Relaxed structures from a DFT study of interstitial H at the threading edge (a-type) dislocation in GaN (P63mc)

They can include metastable forms and reference structures, such as a clean host or a free molecule. Learned potentials proposed many of the starting structures, and made any amorphous part.

The defect in the perfect supercell (Ga336HN336, charge +1), relaxed in r2SCAN:
673
Lattice="17.5099 -19.2996 0 20.6935 19.2996 0 0 0 10.3674" pbc="T T T"
Ga 17.511 -17.474 0.006
Ga 15.912 -14.707 0.05
Ga 19.111 -14.702 0.004
Ga 11.133 -11.943 0.001
Ga 14.317 -11.94 0.007
Ga 17.516 -11.94 0.004
Ga 12.728 -9.183 -0.001
Ga 1.595 -0.929 -0.001
Ga 33.425 -0.928 0.001
Ga 36.611 -0.931 0
Ga 31.829 1.834 0.002
Ga 35.015 1.828 0.01
Ga 30.236 4.596 0.001
Ga 33.417 4.596 0.01
N 23.878 -11.947 1.948
N 9.55 -9.19 1.95
N 22.286 -9.19 1.949
N 25.47 -9.19 1.947
N 7.959 -6.433 1.948
N 11.142 -6.432 1.948
N 14.326 -6.432 1.949
N 17.511 -6.432 1.949
N 20.695 -6.432 1.948
N 23.878 -6.433 1.947
N 27.061 -6.433 1.947
N 30.245 -6.434 1.948
N 6.367 -3.677 1.948
N 9.551 -3.676 1.948
N 12.734 -3.675 1.947
N 15.918 -3.675 1.947
N 19.102 -3.675 1.947
N 22.286 -3.676 1.947
N 25.47 -3.676 1.948
N 28.653 -3.677 1.948
N 31.836 -3.677 1.949
N 4.776 -0.92 1.949
N 7.96 -0.919 1.948
N 11.143 -0.919 1.947
N 14.327 -0.919 1.947
N 17.511 -0.919 1.946
N 20.694 -0.919 1.947
N 23.878 -0.919 1.947
N 27.061 -0.919 1.948
N 3.186 1.837 1.95
N 6.368 1.838 1.948
N 9.552 1.838 1.947
N 12.735 1.838 1.946
N 15.919 1.838 1.946
N 19.102 1.838 1.946
N 22.286 1.838 1.947
N 25.469 1.838 1.948
N 7.961 4.595 1.948
N 11.144 4.595 1.946
N 14.327 4.595 1.946
N 17.51 4.595 1.946
N 20.694 4.595 1.947
N 23.877 4.595 1.948
N 27.06 4.595 1.949
N 9.552 7.352 1.947
N 12.735 7.352 1.946
N 15.918 7.352 1.946
N 19.102 7.352 1.946
N 22.285 7.352 1.947
N 25.469 7.352 1.948
N 11.143 10.109 1.947
N 14.327 10.109 1.947
N 17.51 10.108 1.947
N 20.693 10.108 1.947
N 23.877 10.108 1.948
N 27.06 10.109 1.948
N 15.918 12.865 1.948
N 19.102 12.865 1.948
N 22.285 12.865 1.948
N 25.469 12.865 1.948
N 17.51 15.622 1.95
N 20.694 15.622 1.949
N 23.878 15.621 1.948
N 17.511 -17.461 1.959
N 15.92 -14.704 1.983
N 19.101 -14.707 1.957
N 22.287 -14.704 1.95
N 11.142 -11.947 1.953
N 14.328 -11.947 1.96
N 17.508 -11.947 1.958
N 20.694 -11.947 1.951
N 12.733 -9.189 1.951
N 15.918 -9.188 1.951
N 19.103 -9.189 1.95
N 1.592 -0.922 1.951
N 30.245 -0.92 1.95
N 33.428 -0.92 1.953
N 36.612 -0.921 1.953
N 28.653 1.838 1.95
N 31.836 1.837 1.954
N 35.02 1.841 1.964
N 30.244 4.595 1.953
N 33.431 4.593 1.964
N 28.652 7.352 1.95
Ga 14.316 -15.63 2.605
Ga 17.524 -15.632 2.598
Ga 20.706 -15.628 2.587
Ga 12.726 -12.863 2.592
Ga 15.918 -12.851 2.599
Ga 19.109 -12.862 2.589
Ga 22.292 -12.865 2.588
Ga 11.138 -10.105 2.59
Ga 14.324 -10.097 2.588
Ga 17.512 -10.097 2.588
Ga 20.698 -10.105 2.588
Ga 23.881 -10.107 2.587
Ga 27.063 -10.109 2.586
Ga 25.47 -7.352 2.586
Ga 28.653 -7.353 2.586
Ga 9.549 -7.35 2.587
Ga 12.733 -7.345 2.587
Ga 15.918 -7.344 2.588
Ga 19.104 -7.345 2.587
Ga 22.288 -7.349 2.587
Ga 4.777 -4.598 2.587
Ga 7.96 -4.595 2.586
Ga 11.143 -4.592 2.586
Ga 14.327 -4.59 2.586
Ga 17.511 -4.59 2.586
Ga 20.695 -4.591 2.586
Ga 23.878 -4.594 2.586
Ga 27.06 -4.596 2.586
Ga 30.243 -4.598 2.587
Ga 3.189 -1.844 2.587
Ga 6.371 -1.84 2.587
Ga 9.553 -1.837 2.586
Ga 12.736 -1.836 2.586
Ga 15.919 -1.835 2.586
Ga 19.102 -1.836 2.585
Ga 22.285 -1.837 2.586
Ga 25.468 -1.838 2.586
Ga 28.65 -1.841 2.588
Ga 31.832 -1.843 2.589
Ga 35.018 -1.845 2.59
Ga 1.602 0.91 2.587
Ga 4.783 0.915 2.587
Ga 7.964 0.918 2.586
Ga 11.146 0.92 2.585
Ga 14.328 0.92 2.585
Ga 17.511 0.92 2.585
Ga 20.693 0.92 2.585
Ga 23.876 0.919 2.586
Ga 27.057 0.917 2.587
Ga 30.238 0.915 2.59
Ga 33.42 0.912 2.593
Ga 36.611 0.909 2.592
Ga 6.375 3.675 2.586
Ga 9.555 3.676 2.586
Ga 12.737 3.676 2.585
Ga 15.919 3.676 2.585
Ga 19.102 3.676 2.585
Ga 22.284 3.676 2.586
Ga 25.466 3.675 2.587
Ga 28.647 3.674 2.589
Ga 31.826 3.672 2.593
Ga 7.963 6.434 2.586
Ga 11.145 6.433 2.585
Ga 14.327 6.433 2.585
Ga 17.51 6.433 2.585
Ga 20.693 6.432 2.585
Ga 23.875 6.432 2.586
Ga 27.057 6.433 2.588
Ga 30.238 6.434 2.591
Ga 12.735 9.189 2.585
Ga 15.918 9.189 2.585
Ga 19.101 9.188 2.586
Ga 22.284 9.189 2.586
Ga 25.467 9.189 2.587
Ga 28.649 9.191 2.588
Ga 14.326 11.945 2.586
Ga 17.509 11.944 2.586
Ga 20.693 11.944 2.586
Ga 23.877 11.945 2.586
Ga 27.06 11.947 2.587
Ga 15.917 14.7 2.587
Ga 19.101 14.699 2.588
Ga 22.286 14.7 2.587
Ga 20.695 17.454 2.589
N 20.7 -15.627 4.541
N 12.732 -12.865 4.547
N 19.104 -12.865 4.544
N 22.287 -12.867 4.542
N 11.142 -10.108 4.543
N 14.326 -10.103 4.542
N 17.51 -10.104 4.542
N 20.694 -10.108 4.542
N 23.878 -10.109 4.54
N 27.061 -10.109 4.539
N 9.551 -7.352 4.54
N 22.286 -7.352 4.54
N 25.469 -7.352 4.539
N 28.652 -7.353 4.539
N 12.734 -7.348 4.54
N 15.918 -7.349 4.541
N 19.102 -7.349 4.54
N 4.777 -4.597 4.54
N 7.96 -4.595 4.54
N 11.143 -4.593 4.539
N 14.327 -4.593 4.54
N 17.51 -4.593 4.539
N 20.694 -4.594 4.539
N 23.877 -4.595 4.539
N 27.061 -4.595 4.539
N 30.244 -4.596 4.54
N 3.187 -1.842 4.54
N 6.369 -1.839 4.54
N 9.552 -1.838 4.539
N 12.735 -1.837 4.539
N 15.919 -1.837 4.538
N 19.102 -1.837 4.538
N 22.286 -1.838 4.539
N 25.469 -1.838 4.54
N 28.652 -1.839 4.541
N 31.835 -1.839 4.542
N 35.019 -1.84 4.544
N 1.598 0.914 4.541
N 4.778 0.917 4.541
N 7.961 0.918 4.539
N 11.144 0.919 4.538
N 14.327 0.92 4.538
N 17.51 0.92 4.538
N 20.694 0.919 4.538
N 23.877 0.919 4.539
N 27.06 0.918 4.541
N 30.244 0.918 4.544
N 33.427 0.919 4.546
N 36.611 0.915 4.546
N 6.371 3.675 4.539
N 9.553 3.676 4.538
N 12.736 3.676 4.538
N 15.919 3.676 4.538
N 19.102 3.676 4.538
N 22.285 3.676 4.539
N 25.468 3.675 4.54
N 28.651 3.675 4.542
N 31.836 3.675 4.546
N 7.96 6.433 4.539
N 11.143 6.433 4.538
N 14.327 6.433 4.538
N 17.51 6.433 4.538
N 20.693 6.433 4.538
N 23.877 6.433 4.539
N 27.06 6.433 4.541
N 30.243 6.433 4.544
N 12.735 9.19 4.538
N 15.918 9.19 4.538
N 19.102 9.19 4.539
N 22.285 9.19 4.539
N 25.469 9.19 4.54
N 28.652 9.19 4.541
N 14.326 11.947 4.539
N 17.51 11.946 4.539
N 20.694 11.946 4.539
N 23.878 11.946 4.54
N 27.061 11.947 4.54
N 15.918 14.703 4.541
N 19.102 14.703 4.541
N 22.286 14.703 4.54
N 20.694 17.459 4.543
N 14.335 -15.619 4.582
N 17.516 -15.626 4.572
N 15.919 -12.863 4.573
Ga 15.931 -14.7 5.116
Ga 17.516 -17.489 5.173
Ga 19.127 -14.698 5.174
Ga 22.298 -14.704 5.177
Ga 11.132 -11.942 5.184
Ga 14.307 -11.93 5.175
Ga 17.528 -11.93 5.176
Ga 20.704 -11.941 5.181
Ga 23.884 -11.945 5.179
Ga 9.546 -9.187 5.18
Ga 12.727 -9.18 5.178
Ga 15.918 -9.18 5.18
Ga 19.109 -9.18 5.178
Ga 22.291 -9.186 5.179
Ga 25.472 -9.189 5.178
Ga 7.957 -6.432 5.179
Ga 11.14 -6.428 5.178
Ga 14.325 -6.427 5.179
Ga 17.512 -6.427 5.179
Ga 20.697 -6.428 5.178
Ga 23.88 -6.431 5.178
Ga 27.062 -6.433 5.178
Ga 30.244 -6.436 5.178
Ga 6.369 -3.678 5.178
Ga 9.551 -3.674 5.178
Ga 12.735 -3.673 5.178
Ga 15.919 -3.672 5.178
Ga 19.103 -3.673 5.178
Ga 22.287 -3.674 5.178
Ga 25.469 -3.676 5.178
Ga 28.651 -3.678 5.179
Ga 31.834 -3.681 5.179
Ga 1.597 -0.932 5.178
Ga 4.78 -0.924 5.179
Ga 7.962 -0.92 5.178
Ga 11.145 -0.918 5.177
Ga 14.327 -0.917 5.177
Ga 17.511 -0.917 5.177
Ga 20.694 -0.917 5.177
Ga 23.877 -0.919 5.178
Ga 27.059 -0.92 5.179
Ga 30.241 -0.923 5.181
Ga 33.424 -0.928 5.181
Ga 36.611 -0.933 5.183
Ga 3.193 1.832 5.18
Ga 6.374 1.836 5.178
Ga 9.555 1.838 5.177
Ga 12.737 1.839 5.177
Ga 15.919 1.839 5.177
Ga 19.102 1.839 5.177
Ga 22.284 1.838 5.178
Ga 25.466 1.838 5.179
Ga 28.648 1.836 5.181
Ga 31.83 1.834 5.184
Ga 35.017 1.819 5.184
Ga 7.966 4.596 5.178
Ga 11.146 4.596 5.177
Ga 14.328 4.595 5.177
Ga 17.51 4.595 5.177
Ga 20.693 4.595 5.177
Ga 23.875 4.595 5.178
Ga 27.056 4.595 5.179
Ga 30.235 4.595 5.181
Ga 33.41 4.602 5.184
Ga 9.555 7.353 5.178
Ga 12.736 7.352 5.177
Ga 15.919 7.351 5.177
Ga 19.101 7.351 5.177
Ga 22.284 7.351 5.178
Ga 25.466 7.352 5.179
Ga 28.646 7.354 5.18
Ga 11.144 10.109 5.177
Ga 14.327 10.108 5.177
Ga 17.51 10.107 5.178
Ga 20.693 10.107 5.178
Ga 23.876 10.107 5.178
Ga 27.058 10.109 5.179
Ga 15.917 12.862 5.178
Ga 19.101 12.862 5.178
Ga 22.285 12.862 5.178
Ga 25.469 12.864 5.178
Ga 17.509 15.616 5.18
Ga 20.694 15.615 5.18
Ga 23.88 15.617 5.178
N 17.52 -17.504 7.128
N 19.131 -14.7 7.129
N 22.298 -14.702 7.131
N 11.138 -11.945 7.137
N 14.295 -11.918 7.129
N 17.526 -11.927 7.131
N 20.694 -11.947 7.135
N 23.879 -11.946 7.132
N 9.547 -9.189 7.133
N 12.723 -9.178 7.132
N 15.917 -9.186 7.136
N 19.11 -9.182 7.132
N 22.288 -9.19 7.132
N 25.47 -9.19 7.131
N 7.958 -6.433 7.132
N 11.139 -6.429 7.132
N 14.325 -6.43 7.132
N 17.511 -6.431 7.132
N 20.697 -6.43 7.131
N 23.878 -6.433 7.131
N 27.061 -6.433 7.131
N 30.244 -6.435 7.131
N 6.367 -3.677 7.131
N 9.55 -3.675 7.131
N 12.734 -3.675 7.131
N 15.919 -3.675 7.131
N 19.103 -3.675 7.131
N 22.287 -3.675 7.131
N 25.47 -3.676 7.131
N 28.653 -3.677 7.132
N 31.835 -3.68 7.133
N 1.597 -0.936 7.132
N 4.777 -0.922 7.132
N 7.96 -0.919 7.131
N 11.143 -0.918 7.13
N 14.327 -0.918 7.13
N 17.511 -0.918 7.13
N 20.694 -0.919 7.13
N 23.878 -0.919 7.131
N 27.061 -0.92 7.132
N 30.244 -0.921 7.134
N 33.425 -0.929 7.135
N 36.611 -0.924 7.137
N 3.187 1.835 7.135
N 6.37 1.838 7.132
N 9.553 1.838 7.131
N 12.735 1.838 7.13
N 15.919 1.838 7.13
N 19.102 1.838 7.13
N 22.285 1.838 7.131
N 25.468 1.838 7.132
N 28.651 1.838 7.134
N 31.834 1.837 7.139
N 35.013 1.815 7.138
N 7.964 4.596 7.131
N 11.145 4.596 7.13
N 14.327 4.595 7.13
N 17.51 4.595 7.13
N 20.693 4.595 7.13
N 23.876 4.595 7.131
N 27.057 4.596 7.133
N 30.234 4.597 7.135
N 33.403 4.601 7.138
N 9.552 7.353 7.131
N 12.735 7.352 7.13
N 15.918 7.352 7.13
N 19.102 7.352 7.13
N 22.285 7.352 7.131
N 25.468 7.352 7.132
N 28.649 7.353 7.133
N 11.143 10.109 7.13
N 14.327 10.108 7.13
N 17.51 10.108 7.13
N 20.693 10.108 7.131
N 23.876 10.108 7.131
N 27.059 10.109 7.132
N 15.918 12.864 7.131
N 19.102 12.864 7.132
N 22.285 12.864 7.131
N 25.469 12.864 7.131
N 17.51 15.62 7.133
N 20.693 15.619 7.133
N 23.879 15.617 7.132
N 15.901 -14.709 7.222
Ga 17.662 -15.726 7.767
Ga 20.733 -15.63 7.776
Ga 12.716 -12.86 7.786
Ga 19.113 -12.859 7.784
Ga 22.294 -12.863 7.772
Ga 15.904 -12.695 7.769
Ga 11.134 -10.103 7.774
Ga 14.309 -10.07 7.777
Ga 17.523 -10.074 7.777
Ga 20.701 -10.103 7.773
Ga 23.882 -10.107 7.771
Ga 27.063 -10.109 7.769
Ga 25.471 -7.351 7.77
Ga 28.653 -7.354 7.77
Ga 9.548 -7.349 7.771
Ga 12.729 -7.338 7.772
Ga 15.918 -7.339 7.772
Ga 19.107 -7.339 7.772
Ga 22.289 -7.348 7.77
Ga 4.778 -4.601 7.771
Ga 7.96 -4.595 7.77
Ga 11.142 -4.59 7.77
Ga 14.326 -4.588 7.77
Ga 17.511 -4.589 7.77
Ga 20.696 -4.59 7.77
Ga 23.878 -4.594 7.77
Ga 27.06 -4.596 7.77
Ga 30.242 -4.599 7.771
Ga 3.193 -1.852 7.772
Ga 6.372 -1.841 7.77
Ga 9.553 -1.837 7.77
Ga 12.736 -1.835 7.769
Ga 15.919 -1.835 7.769
Ga 19.102 -1.835 7.769
Ga 22.285 -1.836 7.769
Ga 25.467 -1.839 7.77
Ga 28.649 -1.841 7.771
Ga 31.829 -1.848 7.773
Ga 35.017 -1.849 7.775
Ga 1.618 0.882 7.777
Ga 4.787 0.912 7.772
Ga 7.965 0.918 7.77
Ga 11.146 0.92 7.769
Ga 14.328 0.921 7.769
Ga 17.511 0.921 7.769
Ga 20.693 0.92 7.769
Ga 23.875 0.919 7.77
Ga 27.056 0.917 7.771
Ga 30.235 0.913 7.774
Ga 33.409 0.894 7.78
Ga 36.607 0.899 7.786
Ga 34.908 3.614 7.782
Ga 6.382 3.675 7.771
Ga 9.557 3.676 7.769
Ga 12.738 3.676 7.769
Ga 15.919 3.676 7.769
Ga 19.101 3.676 7.769
Ga 22.283 3.676 7.769
Ga 25.464 3.675 7.771
Ga 28.64 3.674 7.774
Ga 31.804 3.671 7.78
Ga 7.965 6.434 7.77
Ga 11.146 6.433 7.769
Ga 14.328 6.433 7.769
Ga 17.51 6.432 7.769
Ga 20.692 6.432 7.769
Ga 23.874 6.432 7.77
Ga 27.055 6.433 7.772
Ga 30.234 6.436 7.775
Ga 12.736 9.189 7.769
Ga 15.918 9.188 7.769
Ga 19.101 9.188 7.769
Ga 22.284 9.188 7.77
Ga 25.466 9.189 7.77
Ga 28.648 9.192 7.772
Ga 14.326 11.944 7.77
Ga 17.509 11.944 7.77
Ga 20.693 11.943 7.77
Ga 23.877 11.944 7.77
Ga 27.06 11.946 7.771
Ga 15.916 14.699 7.771
Ga 19.101 14.697 7.772
Ga 22.287 14.698 7.771
Ga 20.695 17.449 7.774
H 16.048 -14.654 8.235
N 14.327 -15.624 9.731
N 17.506 -15.623 9.714
N 20.694 -15.624 9.727
N 12.734 -12.867 9.735
N 15.917 -12.87 9.717
N 19.1 -12.867 9.732
N 22.285 -12.867 9.725
N 11.142 -10.109 9.727
N 14.326 -10.108 9.729
N 17.51 -10.109 9.728
N 20.693 -10.109 9.725
N 23.877 -10.109 9.724
N 27.061 -10.11 9.723
N 9.551 -7.352 9.724
N 12.734 -7.35 9.725
N 15.918 -7.35 9.725
N 19.102 -7.351 9.725
N 22.285 -7.352 9.723
N 25.469 -7.352 9.723
N 28.652 -7.353 9.723
N 4.777 -4.597 9.724
N 7.96 -4.595 9.723
N 11.143 -4.594 9.723
N 14.327 -4.594 9.723
N 17.51 -4.594 9.723
N 20.694 -4.594 9.723
N 23.877 -4.595 9.723
N 27.06 -4.596 9.723
N 30.244 -4.596 9.724
N 3.185 -1.84 9.725
N 6.369 -1.839 9.723
N 9.552 -1.838 9.723
N 12.735 -1.837 9.722
N 15.919 -1.837 9.722
N 19.102 -1.837 9.722
N 22.285 -1.838 9.723
N 25.469 -1.838 9.723
N 28.652 -1.839 9.725
N 31.835 -1.839 9.726
N 35.019 -1.839 9.727
N 1.593 0.917 9.728
N 4.777 0.918 9.724
N 7.96 0.919 9.723
N 11.144 0.919 9.722
N 14.327 0.919 9.722
N 17.51 0.919 9.722
N 20.694 0.919 9.722
N 23.877 0.919 9.723
N 27.06 0.918 9.724
N 30.244 0.918 9.727
N 33.427 0.918 9.732
N 36.611 0.919 9.735
N 6.369 3.675 9.724
N 9.552 3.676 9.723
N 12.735 3.676 9.722
N 15.919 3.676 9.722
N 19.102 3.676 9.722
N 22.285 3.676 9.723
N 25.468 3.675 9.724
N 28.651 3.675 9.726
N 31.835 3.676 9.732
N 7.959 6.433 9.723
N 11.143 6.433 9.722
N 14.327 6.433 9.722
N 17.51 6.433 9.722
N 20.693 6.433 9.722
N 23.877 6.433 9.723
N 27.06 6.433 9.725
N 30.244 6.433 9.728
N 12.735 9.19 9.722
N 15.918 9.19 9.722
N 19.102 9.19 9.722
N 22.285 9.19 9.723
N 25.469 9.19 9.724
N 28.652 9.19 9.725
N 14.326 11.947 9.723
N 17.51 11.946 9.723
N 20.694 11.946 9.723
N 23.878 11.946 9.723
N 27.061 11.947 9.724
N 15.918 14.703 9.725
N 19.102 14.703 9.725
N 22.286 14.703 9.724
N 20.694 17.46 9.726
Ga 22.295 -14.703 10.365
Ga 20.702 -11.943 10.366
Ga 23.883 -11.945 10.363
Ga 9.546 -9.187 10.364
Ga 15.918 -9.181 10.366
Ga 19.108 -9.183 10.366
Ga 22.29 -9.187 10.363
Ga 25.472 -9.189 10.362
Ga 7.958 -6.432 10.362
Ga 11.14 -6.429 10.363
Ga 14.325 -6.427 10.363
Ga 17.511 -6.427 10.363
Ga 20.697 -6.429 10.362
Ga 23.879 -6.431 10.362
Ga 27.062 -6.434 10.362
Ga 30.244 -6.436 10.362
Ga 6.368 -3.678 10.362
Ga 9.551 -3.675 10.362
Ga 12.735 -3.673 10.362
Ga 15.919 -3.672 10.362
Ga 19.103 -3.673 10.361
Ga 22.287 -3.674 10.361
Ga 25.469 -3.676 10.362
Ga 28.651 -3.678 10.363
Ga 31.834 -3.681 10.364
Ga 4.78 -0.923 10.363
Ga 7.962 -0.92 10.362
Ga 11.144 -0.918 10.361
Ga 14.327 -0.917 10.361
Ga 17.511 -0.917 10.361
Ga 20.694 -0.918 10.361
Ga 23.877 -0.919 10.362
Ga 27.059 -0.92 10.363
Ga 30.241 -0.923 10.365
Ga 3.191 1.833 10.365
Ga 6.373 1.837 10.363
Ga 9.555 1.838 10.361
Ga 12.737 1.839 10.361
Ga 15.919 1.839 10.36
Ga 19.102 1.839 10.361
Ga 22.284 1.838 10.361
Ga 25.466 1.838 10.362
Ga 28.648 1.836 10.365
Ga 7.965 4.596 10.362
Ga 11.146 4.596 10.361
Ga 14.328 4.595 10.36
Ga 17.51 4.595 10.36
Ga 20.693 4.595 10.361
Ga 23.875 4.595 10.362
Ga 27.056 4.595 10.364
Ga 9.554 7.353 10.361
Ga 12.736 7.352 10.361
Ga 15.919 7.351 10.361
Ga 19.101 7.351 10.361
Ga 22.284 7.351 10.361
Ga 25.466 7.352 10.362
Ga 28.647 7.354 10.365
Ga 11.144 10.109 10.361
Ga 14.327 10.108 10.361
Ga 17.51 10.107 10.361
Ga 20.693 10.107 10.361
Ga 23.876 10.108 10.362
Ga 27.058 10.109 10.363
Ga 15.918 12.863 10.362
Ga 19.101 12.862 10.362
Ga 22.285 12.862 10.362
Ga 25.469 12.864 10.362
Ga 17.509 15.617 10.364
Ga 20.694 15.616 10.364
Ga 23.879 15.618 10.363
